Relaxed structures from a DFT study of an adlayer of dmap on Si-terminated NiSi2(111)

They can include metastable forms and reference structures, such as a clean host or a free molecule. Learned potentials proposed many of the starting structures, and made any amorphous part.

A slab (C25H60N5Ni48O5Si96), relaxed in rev-vdW-DF2 with the first 72 atoms held:
239
Lattice="13.3188 0 0 -6.6594 11.5344 0 0 0 32.5" pbc="T T F"
Si 2.22 0 6
Si 8.879 0 6
Si -1.11 1.922 6
Si 5.549 1.922 6
Si 2.22 3.845 6
Si 8.879 3.845 6
Si -1.11 5.767 6
Si 5.55 5.767 6
Si -4.44 7.69 6
Si 2.22 7.69 6
Si -1.11 9.612 6
Si 5.55 9.612 6
Ni 4.44 0 6.785
Ni 11.099 0 6.785
Ni 1.11 1.922 6.785
Ni 7.769 1.922 6.785
Ni -2.22 3.845 6.785
Ni 4.44 3.845 6.785
Ni 1.11 5.767 6.785
Ni 7.769 5.767 6.785
Ni -2.22 7.69 6.785
Ni 4.44 7.69 6.785
Ni -5.549 9.612 6.785
Ni 1.11 9.612 6.785
Si 0 0 7.57
Si 6.659 0 7.57
Si 3.33 1.922 7.57
Si 9.989 1.922 7.57
Si 0 3.845 7.57
Si 6.659 3.845 7.57
Si -3.33 5.767 7.57
Si 3.33 5.767 7.57
Si 0 7.69 7.57
Si 6.659 7.69 7.57
Si -3.33 9.612 7.57
Si 3.33 9.612 7.57
Si 4.44 0 9.139
Si 11.099 0 9.139
Si 1.11 1.922 9.139
Si 7.769 1.922 9.139
Si -2.22 3.845 9.139
Si 4.44 3.845 9.139
Si 1.11 5.767 9.139
Si 7.769 5.767 9.139
Si -2.22 7.69 9.139
Si 4.44 7.69 9.139
Si -5.549 9.612 9.139
Si 1.11 9.612 9.139
Ni 0 0 9.924
Ni 6.659 0 9.924
Ni 3.33 1.922 9.924
Ni 9.989 1.922 9.924
Ni 0 3.845 9.924
Ni 6.659 3.845 9.924
Ni -3.33 5.767 9.924
Ni 3.33 5.767 9.924
Ni 0 7.69 9.924
Ni 6.659 7.69 9.924
Ni -3.33 9.612 9.924
Ni 3.33 9.612 9.924
Si 2.22 0 10.709
Si 8.879 0 10.709
Si -1.11 1.922 10.709
Si 5.549 1.922 10.709
Si 2.22 3.845 10.709
Si 8.879 3.845 10.709
Si -1.11 5.767 10.709
Si 5.55 5.767 10.709
Si -4.44 7.69 10.709
Si 2.22 7.69 10.709
Si -1.11 9.612 10.709
Si 5.55 9.612 10.709
Si 0.009 0.013 12.281
Si 6.665 0.005 12.285
Si 3.338 1.935 12.285
Si 9.997 1.941 12.291
Si 0.01 3.863 12.287
Si 6.663 3.857 12.295
Si -3.327 5.78 12.291
Si 3.339 5.78 12.291
Si 0 7.706 12.293
Si 6.673 7.696 12.29
Si -3.321 9.628 12.279
Si 3.34 9.617 12.283
Ni 8.888 0.008 13.04
Ni 5.556 1.924 13.043
Ni 8.878 3.857 13.047
Ni -1.108 5.782 13.047
Ni 5.556 5.78 13.039
Ni -4.423 7.709 13.047
Ni 2.223 7.699 13.049
Ni 5.562 9.616 13.047
Ni 2.223 0.01 13.05
Ni -1.097 1.938 13.055
Ni 2.233 3.857 13.053
Ni -1.118 9.622 13.075
Si 11.108 0.005 13.825
Si 7.775 1.928 13.845
Si 1.109 5.775 13.847
Si 1.109 9.614 13.847
Si 4.438 0.013 13.877
Si 1.125 1.934 13.863
Si -2.225 3.859 13.857
Si 4.458 3.854 13.867
Si 7.771 5.784 13.871
Si -2.218 7.689 13.896
Si 4.444 7.686 13.859
Si -5.54 9.614 13.85
Si 2.224 0.009 15.445
Si 8.892 0.006 15.44
Si 5.564 9.595 15.446
Si -1.089 1.942 15.451
Si 5.573 1.931 15.465
Si 2.249 3.877 15.471
Si 8.863 3.865 15.497
Si -1.116 5.774 15.475
Si 5.563 5.777 15.507
Si -4.43 7.709 15.467
Si 2.208 7.697 15.477
Si -1.127 9.617 15.486
Ni 7.788 1.927 16.123
Ni 4.481 3.85 16.138
Ni 11.078 3.853 16.141
Ni 1.103 5.775 16.12
Ni 7.775 5.809 16.147
Ni 4.428 7.689 16.144
Ni -5.542 9.624 16.139
Ni 1.102 9.628 16.133
Ni 4.463 11.529 16.098
Ni 4.425 0.028 16.188
Ni 1.146 1.942 16.169
Ni -2.223 7.672 16.203
Si 0.004 0.017 16.874
Si 6.688 0.019 16.889
Si -0.016 3.864 16.884
Si -3.321 9.616 16.922
Si 3.343 9.613 16.863
Si 10.034 1.905 16.96
Si 3.369 1.989 16.981
Si 6.713 3.882 17.022
Si 9.942 5.74 17.021
Si 3.347 5.785 17.001
Si 0.031 7.709 17.022
Si 6.654 7.697 17.01
H 1.939 4.039 18.437
O 10.194 1.868 18.631
O 6.872 3.763 18.697
O 3.216 5.666 18.689
O 0.092 7.631 18.702
O 6.627 7.764 18.695
H 5.691 9.622 18.769
H 3.245 11.37 18.967
N 3.421 2.071 19.14
N 9.904 5.603 19.09
H -1.324 5.973 19.098
H 5.498 1.679 19.187
H 9.284 3.594 19.157
H 4.616 3.78 19.199
H -1.805 4.239 19.182
C 2.582 4.489 19.223
H 7.229 5.741 19.206
H -3.07 7.675 19.243
H 2.366 9.057 19.22
H 4.447 0.224 19.254
H 2.078 0.46 19.319
H 1.308 2.061 19.315
H 8.533 7.204 19.327
H -0.031 9.633 19.255
H -5.202 9.811 19.316
H 7.758 1.092 19.376
C 9.891 0.79 19.534
C -2.036 5.255 19.523
C 6.174 8.902 19.462
C 4.57 1.259 19.599
C 3.652 3.467 19.62
C 9.005 4.534 19.644
C 7.484 4.737 19.571
C -3.773 6.93 19.637
C 2.174 1.494 19.678
C 0.294 8.665 19.686
H 4.442 7.754 19.855
H 11.967 0.651 19.998
H 0.9 5.59 19.985
C 1.755 8.724 20.072
C 7.383 9.571 20.1
C 8.522 0.996 20.161
C 1.671 4.905 20.365
H 2.102 7.724 20.365
C 5.079 8.444 20.429
H -0.618 2.751 20.508
C 11.02 0.722 20.562
H -1.99 5.298 20.625
H -1.645 8.255 20.568
H 7.089 10.506 20.602
H 4.614 1.291 20.701
H 3.756 3.415 20.722
H 9.307 4.432 20.703
H -3.714 6.898 20.739
H 4.448 9.321 20.689
H 8.268 0.139 20.804
H 2.203 1.5 20.783
H 8.517 1.91 20.771
H 1.186 4.024 20.809
H 7.855 8.904 20.836
H 5.79 4.625 20.913
C -0.581 8.28 20.887
H 1.902 9.41 20.919
C 6.88 4.55 20.957
H -0.551 10.934 20.979
H 4.258 11.316 21.139
H 2.241 5.415 21.155
H 4.31 6.103 21.246
H -0.299 7.253 21.176
H 7.151 3.565 21.37
N 11.065 1.876 21.469
C -0.94 2.486 21.524
H 7.245 5.34 21.631
N 5.527 7.76 21.649
H -2.112 10.377 21.66
C -1.012 10.443 21.845
H -0.167 1.816 21.975
H -0.977 3.407 22.127
C 4.537 6.781 22.078
N -0.414 9.136 22.058
H 3.583 7.257 22.407
H 6.525 9.435 22.481
H 9.565 1.133 22.747
C 5.775 8.684 22.75
H -0.848 11.079 22.728
C 10.574 1.563 22.801
H 4.93 6.192 22.922
H 4.846 9.22 23.056
H -2.069 8.318 23.155
C -0.971 8.504 23.243
H 11.228 0.835 23.337
H 10.522 2.482 23.405
H -0.473 7.54 23.421
H 6.147 8.126 23.622
H -0.807 9.147 24.12

A slab (C25H60N5Ni48O5Si96), relaxed in rev-vdW-DF2 with the first 72 atoms held:
239
Lattice="13.3188 0 0 -6.6594 11.5344 0 0 0 32.5" pbc="T T F"
Si 2.22 0 6
Si 8.879 0 6
Si -1.11 1.922 6
Si 5.549 1.922 6
Si 2.22 3.845 6
Si 8.879 3.845 6
Si -1.11 5.767 6
Si 5.55 5.767 6
Si -4.44 7.69 6
Si 2.22 7.69 6
Si -1.11 9.612 6
Si 5.55 9.612 6
Ni 4.44 0 6.785
Ni 11.099 0 6.785
Ni 1.11 1.922 6.785
Ni 7.769 1.922 6.785
Ni -2.22 3.845 6.785
Ni 4.44 3.845 6.785
Ni 1.11 5.767 6.785
Ni 7.769 5.767 6.785
Ni -2.22 7.69 6.785
Ni 4.44 7.69 6.785
Ni -5.549 9.612 6.785
Ni 1.11 9.612 6.785
Si 0 0 7.57
Si 6.659 0 7.57
Si 3.33 1.922 7.57
Si 9.989 1.922 7.57
Si 0 3.845 7.57
Si 6.659 3.845 7.57
Si -3.33 5.767 7.57
Si 3.33 5.767 7.57
Si 0 7.69 7.57
Si 6.659 7.69 7.57
Si -3.33 9.612 7.57
Si 3.33 9.612 7.57
Si 4.44 0 9.139
Si 11.099 0 9.139
Si 1.11 1.922 9.139
Si 7.769 1.922 9.139
Si -2.22 3.845 9.139
Si 4.44 3.845 9.139
Si 1.11 5.767 9.139
Si 7.769 5.767 9.139
Si -2.22 7.69 9.139
Si 4.44 7.69 9.139
Si -5.549 9.612 9.139
Si 1.11 9.612 9.139
Ni 0 0 9.924
Ni 6.659 0 9.924
Ni 3.33 1.922 9.924
Ni 9.989 1.922 9.924
Ni 0 3.845 9.924
Ni 6.659 3.845 9.924
Ni -3.33 5.767 9.924
Ni 3.33 5.767 9.924
Ni 0 7.69 9.924
Ni 6.659 7.69 9.924
Ni -3.33 9.612 9.924
Ni 3.33 9.612 9.924
Si 2.22 0 10.709
Si 8.879 0 10.709
Si -1.11 1.922 10.709
Si 5.549 1.922 10.709
Si 2.22 3.845 10.709
Si 8.879 3.845 10.709
Si -1.11 5.767 10.709
Si 5.55 5.767 10.709
Si -4.44 7.69 10.709
Si 2.22 7.69 10.709
Si -1.11 9.612 10.709
Si 5.55 9.612 10.709
Si 0.009 0.014 12.281
Si 6.665 0.006 12.285
Si 3.338 1.936 12.285
Si 9.997 1.942 12.291
Si 0.011 3.863 12.287
Si 6.663 3.857 12.295
Si -3.327 5.781 12.291
Si 3.34 5.781 12.291
Si 0 7.706 12.293
Si 6.673 7.696 12.29
Si -3.321 9.628 12.279
Si 3.34 9.617 12.283
Ni 8.888 0.008 13.04
Ni 5.556 1.924 13.043
Ni 8.878 3.857 13.047
Ni -1.108 5.782 13.047
Ni 5.556 5.78 13.039
Ni -4.422 7.709 13.046
Ni 2.224 7.699 13.049
Ni 5.562 9.617 13.047
Ni 2.224 0.011 13.05
Ni -1.097 1.938 13.055
Ni 2.233 3.858 13.053
Ni -1.118 9.622 13.075
Si 11.108 0.006 13.825
Si 7.775 1.928 13.845
Si 1.109 5.775 13.848
Si 1.11 9.614 13.846
Si 4.438 0.014 13.877
Si 1.125 1.935 13.863
Si -2.225 3.86 13.857
Si 4.458 3.854 13.867
Si 7.772 5.784 13.871
Si -2.218 7.69 13.896
Si 4.445 7.686 13.859
Si -5.54 9.615 13.85
Si 2.224 0.01 15.445
Si 8.892 0.007 15.44
Si 5.565 9.596 15.446
Si -1.089 1.942 15.451
Si 5.573 1.932 15.465
Si 2.249 3.877 15.471
Si 8.864 3.866 15.497
Si -1.116 5.774 15.475
Si 5.564 5.778 15.507
Si -4.43 7.709 15.467
Si 2.208 7.698 15.477
Si -1.126 9.618 15.486
Ni 7.788 1.927 16.124
Ni 4.481 3.851 16.138
Ni 11.079 3.853 16.141
Ni 1.103 5.776 16.12
Ni 7.776 5.809 16.147
Ni 4.429 7.69 16.143
Ni -5.541 9.624 16.139
Ni 1.103 9.628 16.133
Ni 4.464 11.53 16.098
Ni 4.425 0.028 16.188
Ni 1.146 1.943 16.169
Ni -2.222 7.673 16.202
Si 0.005 0.017 16.873
Si 6.688 0.02 16.889
Si -0.016 3.865 16.884
Si -3.321 9.616 16.922
Si 3.344 9.613 16.863
Si 10.035 1.906 16.96
Si 3.369 1.99 16.981
Si 6.714 3.883 17.022
Si 9.943 5.74 17.021
Si 3.348 5.786 17
Si 0.031 7.71 17.022
Si 6.655 7.699 17.01
H 1.939 4.043 18.439
O 10.194 1.871 18.631
O 6.873 3.765 18.697
O 3.218 5.669 18.689
O 0.09 7.633 18.702
O 6.629 7.766 18.695
H 5.692 9.624 18.77
H 3.252 11.372 18.969
N 3.421 2.073 19.139
N 9.906 5.605 19.091
H -1.321 5.972 19.098
H 5.498 1.679 19.187
H 9.285 3.595 19.161
H 4.617 3.782 19.197
H -1.804 4.239 19.183
C 2.583 4.492 19.224
H 7.231 5.745 19.204
H -3.063 7.676 19.242
H 2.371 9.053 19.213
H 4.446 0.226 19.255
H 2.076 0.465 19.319
H 1.308 2.066 19.315
H 8.539 7.208 19.325
H -0.025 9.636 19.254
H -5.2 9.814 19.313
H 7.762 1.086 19.378
C 9.896 0.793 19.535
C -2.035 5.255 19.524
C 6.176 8.905 19.463
C 4.569 1.261 19.599
C 3.654 3.47 19.619
C 9.006 4.538 19.646
C 7.485 4.741 19.57
C -3.768 6.933 19.636
C 2.173 1.498 19.678
C 0.298 8.666 19.685
H 4.446 7.758 19.86
H 11.972 0.664 19.997
H 0.903 5.593 19.988
C 1.761 8.722 20.068
C 7.386 9.574 20.098
C 8.526 0.995 20.162
C 1.674 4.909 20.367
H 2.106 7.721 20.36
C 5.083 8.448 20.432
H -0.611 2.758 20.519
C 11.026 0.729 20.562
H -1.988 5.298 20.626
H -1.639 8.264 20.573
H 7.093 10.51 20.6
H 4.613 1.293 20.701
H 3.758 3.417 20.721
H 9.307 4.438 20.706
H -3.71 6.901 20.739
H 4.452 9.325 20.691
H 8.276 0.139 20.808
H 2.202 1.505 20.783
H 8.517 1.911 20.769
H 1.19 4.029 20.813
H 7.86 8.908 20.834
H 5.789 4.632 20.91
C -0.574 8.285 20.889
H 1.911 9.407 20.914
C 6.879 4.556 20.956
H -0.545 10.939 20.977
H 4.269 11.322 21.138
H 2.246 5.42 21.155
H -0.294 7.259 21.178
H 4.312 6.11 21.254
H 7.148 3.572 21.371
N 11.067 1.882 21.471
C -0.938 2.49 21.533
H 7.244 5.347 21.63
N 5.532 7.765 21.652
H -2.1 10.384 21.672
C -0.998 10.45 21.848
H -0.166 1.818 21.985
H -0.975 3.41 22.139
C 4.541 6.789 22.084
N -0.399 9.143 22.058
H 3.588 7.268 22.413
H 6.535 9.44 22.481
H 9.562 1.137 22.743
H -0.826 11.088 22.728
C 10.571 1.566 22.801
C 5.784 8.691 22.751
H 4.934 6.202 22.929
H 4.856 9.23 23.058
H -2.045 8.327 23.169
C -0.947 8.512 23.248
H 11.224 0.836 23.337
H 10.518 2.484 23.407
H -0.448 7.549 23.424
H 6.155 8.133 23.624
H -0.776 9.157 24.123

A slab (C30H72N6Ni48O6Si96), relaxed in rev-vdW-DF2 with the first 72 atoms held:
258
Lattice="13.3188 0 0 -6.6594 11.5344 0 0 0 32.5" pbc="T T F"
Si 2.22 0 6
Si 8.879 0 6
Si -1.11 1.922 6
Si 5.549 1.922 6
Si 2.22 3.845 6
Si 8.879 3.845 6
Si -1.11 5.767 6
Si 5.55 5.767 6
Si -4.44 7.69 6
Si 2.22 7.69 6
Si -1.11 9.612 6
Si 5.55 9.612 6
Ni 4.44 0 6.785
Ni 11.099 0 6.785
Ni 1.11 1.922 6.785
Ni 7.769 1.922 6.785
Ni -2.22 3.845 6.785
Ni 4.44 3.845 6.785
Ni 1.11 5.767 6.785
Ni 7.769 5.767 6.785
Ni -2.22 7.69 6.785
Ni 4.44 7.69 6.785
Ni -5.549 9.612 6.785
Ni 1.11 9.612 6.785
Si 0 0 7.57
Si 6.659 0 7.57
Si 3.33 1.922 7.57
Si 9.989 1.922 7.57
Si 0 3.845 7.57
Si 6.659 3.845 7.57
Si -3.33 5.767 7.57
Si 3.33 5.767 7.57
Si 0 7.69 7.57
Si 6.659 7.69 7.57
Si -3.33 9.612 7.57
Si 3.33 9.612 7.57
Si 4.44 0 9.139
Si 11.099 0 9.139
Si 1.11 1.922 9.139
Si 7.769 1.922 9.139
Si -2.22 3.845 9.139
Si 4.44 3.845 9.139
Si 1.11 5.767 9.139
Si 7.769 5.767 9.139
Si -2.22 7.69 9.139
Si 4.44 7.69 9.139
Si -5.549 9.612 9.139
Si 1.11 9.612 9.139
Ni 0 0 9.924
Ni 6.659 0 9.924
Ni 3.33 1.922 9.924
Ni 9.989 1.922 9.924
Ni 0 3.845 9.924
Ni 6.659 3.845 9.924
Ni -3.33 5.767 9.924
Ni 3.33 5.767 9.924
Ni 0 7.69 9.924
Ni 6.659 7.69 9.924
Ni -3.33 9.612 9.924
Ni 3.33 9.612 9.924
Si 2.22 0 10.709
Si 8.879 0 10.709
Si -1.11 1.922 10.709
Si 5.549 1.922 10.709
Si 2.22 3.845 10.709
Si 8.879 3.845 10.709
Si -1.11 5.767 10.709
Si 5.55 5.767 10.709
Si -4.44 7.69 10.709
Si 2.22 7.69 10.709
Si -1.11 9.612 10.709
Si 5.55 9.612 10.709
Si 0.005 0.001 12.286
Si 6.666 0.009 12.297
Si 3.347 1.933 12.286
Si 9.993 1.935 12.284
Si 0.012 3.859 12.285
Si 6.657 3.861 12.296
Si -3.324 5.785 12.289
Si 3.346 5.795 12.296
Si 0.006 7.712 12.291
Si 6.666 7.7 12.299
Si -3.316 9.629 12.285
Si 3.341 9.623 12.289
Ni 2.225 0.007 13.046
Ni 8.89 0.01 13.047
Ni -1.103 1.925 13.034
Ni 2.239 3.86 13.03
Ni 8.873 3.86 13.037
Ni -1.099 5.784 13.036
Ni 5.558 5.782 13.05
Ni -4.425 7.71 13.036
Ni 5.555 1.93 13.058
Ni 2.221 7.718 13.055
Ni -1.104 9.62 13.058
Ni 5.556 9.615 13.057
Si 1.122 1.932 13.817
Si -2.222 3.853 13.811
Si 1.125 5.783 13.833
Si 4.446 0.002 13.873
Si 7.771 1.927 13.851
Si 4.46 3.861 13.881
Si 7.77 5.789 13.871
Si -2.214 7.698 13.879
Si 4.44 7.688 13.894
Si -5.547 9.615 13.86
Si 1.106 9.626 13.891
Si 4.447 11.529 13.866
Si -1.102 1.922 15.425
Si 2.268 3.885 15.43
Si 8.891 0.012 15.458
Si 5.567 1.925 15.509
Si 8.861 3.868 15.455
Si -1.095 5.793 15.453
Si -4.43 7.719 15.462
Si 2.214 7.722 15.505
Si -1.107 9.622 15.511
Si 5.555 9.597 15.504
Si -4.433 11.531 15.451
Si 5.558 5.792 15.554
Ni 1.129 1.944 16.082
Ni 7.782 1.941 16.121
Ni -2.221 3.849 16.079
Ni 1.126 5.786 16.097
Ni 7.784 5.811 16.141
Ni -5.545 9.617 16.135
Ni 4.436 0.005 16.167
Ni 11.132 0.003 16.161
Ni 4.474 3.852 16.17
Ni -2.208 7.684 16.171
Ni 4.415 7.69 16.184
Ni 1.105 9.659 16.179
Si 0.026 3.857 16.763
Si 9.994 1.916 16.85
Si 3.32 1.954 16.863
Si 9.991 5.747 16.917
Si -3.332 9.615 16.943
Si 3.335 9.63 16.937
Si 0.046 0.028 16.994
Si 0.04 7.703 17.027
Si 6.646 0.058 17.074
Si 6.701 3.894 17.054
Si 3.33 5.751 17.102
Si 6.652 7.713 17.067
H 9.286 3.556 18.613
O -6.322 11.521 18.622
O 6.763 0.235 18.731
O 6.824 3.86 18.736
O 0.074 7.482 18.691
O 6.623 7.632 18.739
O 3.284 5.696 18.771
H -1.651 4.127 18.882
N 10.069 5.485 18.921
H 4.34 1.517 19.007
H 0.776 4.834 19
H -1.164 5.853 19.011
H -0.321 2.551 19.076
H 2.431 8.329 19.077
H 11.506 1.57 19.163
H 2.969 3.673 19.176
H 7.485 5.757 19.157
H 8.753 7.121 19.189
H -2.84 7.521 19.229
C 9.154 4.373 19.342
C -1.885 5.094 19.334
H 0.114 9.445 19.311
H 5.873 9.492 19.282
C 7.673 4.734 19.505
C -3.59 6.783 19.542
H -4.921 9.411 19.61
H 8.534 1.393 19.691
C -0.874 1.819 19.682
C 2.804 4.657 19.662
C 0.379 8.457 19.719
C 5.855 0.237 19.849
C 6.381 8.635 19.758
H -1.466 10.883 19.759
C -0.019 0.584 19.873
C 5 1.485 19.887
H 5.627 2.383 19.88
C 1.328 4.831 19.948
C 1.869 8.439 20.014
H 2.069 0.231 20.187
H 9.552 4.005 20.301
H -1.86 5 20.432
H 4.473 7.791 20.373
C 7.692 9.073 20.384
H 6.07 11.36 20.434
H 1.118 5.772 20.472
H 2.185 9.385 20.475
H 1.598 1.897 20.587
H -1.117 2.284 20.65
H 0.97 3.989 20.559
H 4.693 4.429 20.573
H -3.597 6.683 20.64
H -1.35 7.543 20.574
C 1.283 0.833 20.665
H 2.143 7.607 20.675
H 9.306 0.253 20.832
C 8.748 1.214 20.752
H 4.357 1.482 20.78
C 5.478 7.968 20.807
C 3.7 4.753 20.904
C -0.535 8.17 20.945
C 7.308 4.627 20.979
H 5.92 6.98 20.997
H 8.129 8.239 20.955
C 6.654 0.07 21.146
H 9.403 2.011 21.134
H 7.518 9.88 21.106
H 0.597 10.676 21.092
H 6.31 5.023 21.177
H 3.775 5.825 21.183
H 4.542 10.355 21.166
H 7.345 3.576 21.307
H -1.01 9.116 21.287
N 7.511 1.193 21.53
H 8.023 5.217 21.578
H -0.751 11.463 21.948
N 1.175 0.399 22.059
N 3.307 3.94 22.065
H -1.328 5.896 22.14
N 0.069 7.472 22.086
N 5.454 8.692 22.076
C 4.526 9.805 22.116
H -3.596 11.026 22.084
H 5.181 2.969 22.227
H 3.478 9.478 22.296
H 1.484 4.968 22.42
H 12.601 1.22 22.487
H 1.445 9.015 22.512
C 2.483 0.223 22.67
H 3.067 1.165 22.729
C 4.478 3.545 22.843
C -0.915 6.671 22.799
C 0.315 1.25 22.864
H 0.648 2.313 22.881
H 4.804 10.504 22.922
C 7.818 1.13 22.953
C 2.385 4.646 22.951
C 0.706 8.389 23.023
H 8.388 0.213 23.233
H 8.426 2.003 23.237
H 6.045 7.038 23.229
H -1.762 7.28 23.195
C 5.294 7.842 23.239
H 5.023 4.42 23.267
H 4.285 7.373 23.307
H 2.856 5.554 23.394
H 6.888 1.15 23.541
H -0.035 9.064 23.512
H 4.159 2.917 23.69
H -0.434 6.172 23.654
H -4.299 11.359 23.689
H 2.09 3.981 23.777
H 1.225 7.818 23.807
H 0.299 0.877 23.899
H 5.443 8.44 24.153

A slab (C30H72N6Ni48O6Si96), relaxed in rev-vdW-DF2 with the first 72 atoms held:
258
Lattice="13.3188 0 0 -6.6594 11.5344 0 0 0 32.5" pbc="T T F"
Si 2.22 0 6
Si 8.879 0 6
Si -1.11 1.922 6
Si 5.549 1.922 6
Si 2.22 3.845 6
Si 8.879 3.845 6
Si -1.11 5.767 6
Si 5.55 5.767 6
Si -4.44 7.69 6
Si 2.22 7.69 6
Si -1.11 9.612 6
Si 5.55 9.612 6
Ni 4.44 0 6.785
Ni 11.099 0 6.785
Ni 1.11 1.922 6.785
Ni 7.769 1.922 6.785
Ni -2.22 3.845 6.785
Ni 4.44 3.845 6.785
Ni 1.11 5.767 6.785
Ni 7.769 5.767 6.785
Ni -2.22 7.69 6.785
Ni 4.44 7.69 6.785
Ni -5.549 9.612 6.785
Ni 1.11 9.612 6.785
Si 0 0 7.57
Si 6.659 0 7.57
Si 3.33 1.922 7.57
Si 9.989 1.922 7.57
Si 0 3.845 7.57
Si 6.659 3.845 7.57
Si -3.33 5.767 7.57
Si 3.33 5.767 7.57
Si 0 7.69 7.57
Si 6.659 7.69 7.57
Si -3.33 9.612 7.57
Si 3.33 9.612 7.57
Si 4.44 0 9.139
Si 11.099 0 9.139
Si 1.11 1.922 9.139
Si 7.769 1.922 9.139
Si -2.22 3.845 9.139
Si 4.44 3.845 9.139
Si 1.11 5.767 9.139
Si 7.769 5.767 9.139
Si -2.22 7.69 9.139
Si 4.44 7.69 9.139
Si -5.549 9.612 9.139
Si 1.11 9.612 9.139
Ni 0 0 9.924
Ni 6.659 0 9.924
Ni 3.33 1.922 9.924
Ni 9.989 1.922 9.924
Ni 0 3.845 9.924
Ni 6.659 3.845 9.924
Ni -3.33 5.767 9.924
Ni 3.33 5.767 9.924
Ni 0 7.69 9.924
Ni 6.659 7.69 9.924
Ni -3.33 9.612 9.924
Ni 3.33 9.612 9.924
Si 2.22 0 10.709
Si 8.879 0 10.709
Si -1.11 1.922 10.709
Si 5.549 1.922 10.709
Si 2.22 3.845 10.709
Si 8.879 3.845 10.709
Si -1.11 5.767 10.709
Si 5.55 5.767 10.709
Si -4.44 7.69 10.709
Si 2.22 7.69 10.709
Si -1.11 9.612 10.709
Si 5.55 9.612 10.709
Si 0.007 0.014 12.287
Si 6.675 0.013 12.291
Si 3.342 1.932 12.283
Si 10.003 1.944 12.293
Si 0.014 3.855 12.294
Si 6.665 3.86 12.296
Si -3.328 5.776 12.293
Si 3.349 5.786 12.291
Si 0.002 7.701 12.288
Si 6.67 7.702 12.299
Si -3.319 9.63 12.278
Si 3.344 9.624 12.289
Ni 2.223 0.004 13.049
Ni 8.904 0.018 13.05
Ni -1.1 1.933 13.047
Ni 2.25 3.858 13.045
Ni 8.876 3.858 13.046
Ni -1.109 5.773 13.043
Ni 5.562 5.777 13.049
Ni -4.422 7.713 13.032
Ni 2.22 7.701 13.041
Ni -1.106 9.62 13.049
Ni 5.559 9.627 13.047
Ni 5.556 1.932 13.05
Si 1.121 1.931 13.838
Si 1.115 5.774 13.83
Si 1.119 9.625 13.836
Si 4.438 0.006 13.851
Si 11.124 0.01 13.893
Si 7.78 1.93 13.859
Si 11.092 3.84 13.87
Si 4.465 3.861 13.891
Si 7.779 5.786 13.875
Si -2.217 7.69 13.864
Si 4.447 7.695 13.85
Si -5.546 9.614 13.867
Si -1.11 9.608 15.449
Si 2.22 0.002 15.457
Si 8.933 0.028 15.465
Si -1.088 1.92 15.491
Si 5.565 1.939 15.463
Si 2.273 3.874 15.454
Si 8.866 3.854 15.507
Si -1.126 5.756 15.464
Si 5.58 5.789 15.545
Si -4.426 7.712 15.457
Si 2.213 7.706 15.47
Si 5.574 9.606 15.483
Ni 4.434 0 16.147
Ni 1.145 1.945 16.107
Ni 7.785 1.929 16.135
Ni 1.101 5.78 16.091
Ni 7.795 5.816 16.147
Ni 4.419 7.697 16.118
Ni -5.54 9.611 16.149
Ni 1.127 9.649 16.11
Ni 11.165 0 16.192
Ni 11.075 3.814 16.157
Ni 4.498 3.858 16.189
Ni -2.208 7.675 16.151
Si 6.657 0.014 16.831
Si 0.012 3.873 16.828
Si 3.349 1.946 16.897
Si -3.331 9.603 16.91
Si 3.371 9.622 16.889
Si 9.981 5.735 16.97
Si 3.325 5.803 16.995
Si 0.037 7.733 16.967
Si 0.094 0.01 17.078
Si 10.018 1.869 17.081
Si 6.76 3.889 17.082
Si 6.628 7.713 17.051
O 0.042 7.67 18.64
O 6.991 3.808 18.747
H 2.341 3.908 18.748
O 3.162 5.835 18.659
O 6.477 7.573 18.708
O -6.171 11.447 18.701
O 10.061 1.852 18.767
H 7.974 0.079 18.855
H -1.185 6.007 18.943
H -0.923 2.233 18.975
N 10.043 5.652 18.978
H 9.424 3.642 19.146
H -1.674 4.284 19.136
H 8.705 7.277 19.105
H -2.886 7.718 19.126
H 2.334 9.316 19.123
H 0.836 2.526 19.161
H 7.346 5.784 19.261
H -0.075 9.648 19.255
H 4.721 3.986 19.438
C 2.709 4.7 19.43
C -1.895 5.32 19.413
H 5.617 9.349 19.368
C -3.628 6.994 19.483
H 3.664 11.474 19.497
H 4.498 1.676 19.592
C -0.055 2.095 19.634
C 9.163 4.604 19.597
C 7.644 4.783 19.598
C 0.314 8.68 19.628
C 8.279 0.547 19.801
C 9.758 0.856 19.771
H 0.753 5.537 19.789
C 6.126 8.464 19.794
H -5.201 9.277 19.823
C 0.201 0.63 19.914
H 7.69 1.466 19.935
H 2.211 7.74 19.922
C 1.799 8.755 19.905
C 3.934 4.194 20.178
H 4.179 7.617 20.269
H 12.631 0.151 20.367
C 1.596 5.133 20.363
H -1.834 5.439 20.509
C 7.381 8.877 20.532
H -4.622 11.208 20.516
H -0.23 2.648 20.57
H 9.503 4.555 20.642
H -3.641 6.973 20.586
H 1.397 11.368 20.605
C 4.553 1.887 20.672
H 5.583 6.636 20.708
C 5.191 7.662 20.714
H -1.51 8.109 20.668
H 4.281 5.038 20.796
C 1.381 0.464 20.902
H 1.969 1.405 20.92
H 11.251 1.821 20.938
H 5.618 2.061 20.937
C -0.434 8.258 20.901
H 1.972 9.24 20.874
H -0.807 10.889 20.851
N 3.691 3.011 21.008
H 1.26 4.274 20.962
C 7.179 4.554 21.034
H 1.96 5.914 21.05
C 10.302 1.314 21.137
H 6.093 4.568 21.117
H 7.796 8.016 21.075
H 4.204 0.994 21.209
H -0.025 7.285 21.218
H 7.144 9.645 21.277
H 7.562 3.589 21.394
H 5.105 10.152 21.647
H 10.537 0.401 21.724
H 7.586 5.351 21.679
H -2.173 10.138 21.722
C -1.089 10.387 21.786
N 9.475 2.225 21.939
N -0.273 9.204 22
H 11.014 3.664 22.063
N 5.192 8.104 22.11
H 3.524 9.459 22.141
N 0.938 0.077 22.25
H 7.879 0.879 22.302
C 4.623 9.425 22.313
H -0.563 1.539 22.431
C 3.718 3.286 22.435
H -4.257 10.132 22.511
H -0.947 11.1 22.613
C 10.297 3.146 22.716
H 3.026 4.104 22.682
H 3.469 6.987 22.749
C 8.57 1.528 22.848
H 4.732 3.566 22.804
H 5.053 6.156 22.883
C 0.309 1.165 22.979
H 3.4 2.391 22.992
C 4.553 7.131 22.976
C -4.656 11.012 23.035
H 2.85 0.171 23.24
H 0.996 2.025 23.16
H 9.654 3.902 23.195
H -1.646 8.223 23.328
C -0.59 8.582 23.276
H 4.813 9.754 23.348
H 7.974 2.265 23.408
H 0.075 7.723 23.448
H 10.873 2.636 23.522
H 9.126 0.902 23.585
H -0.045 0.797 23.954
H 4.633 7.462 24.023
H -5.06 10.68 24.004
H -0.439 9.307 24.09
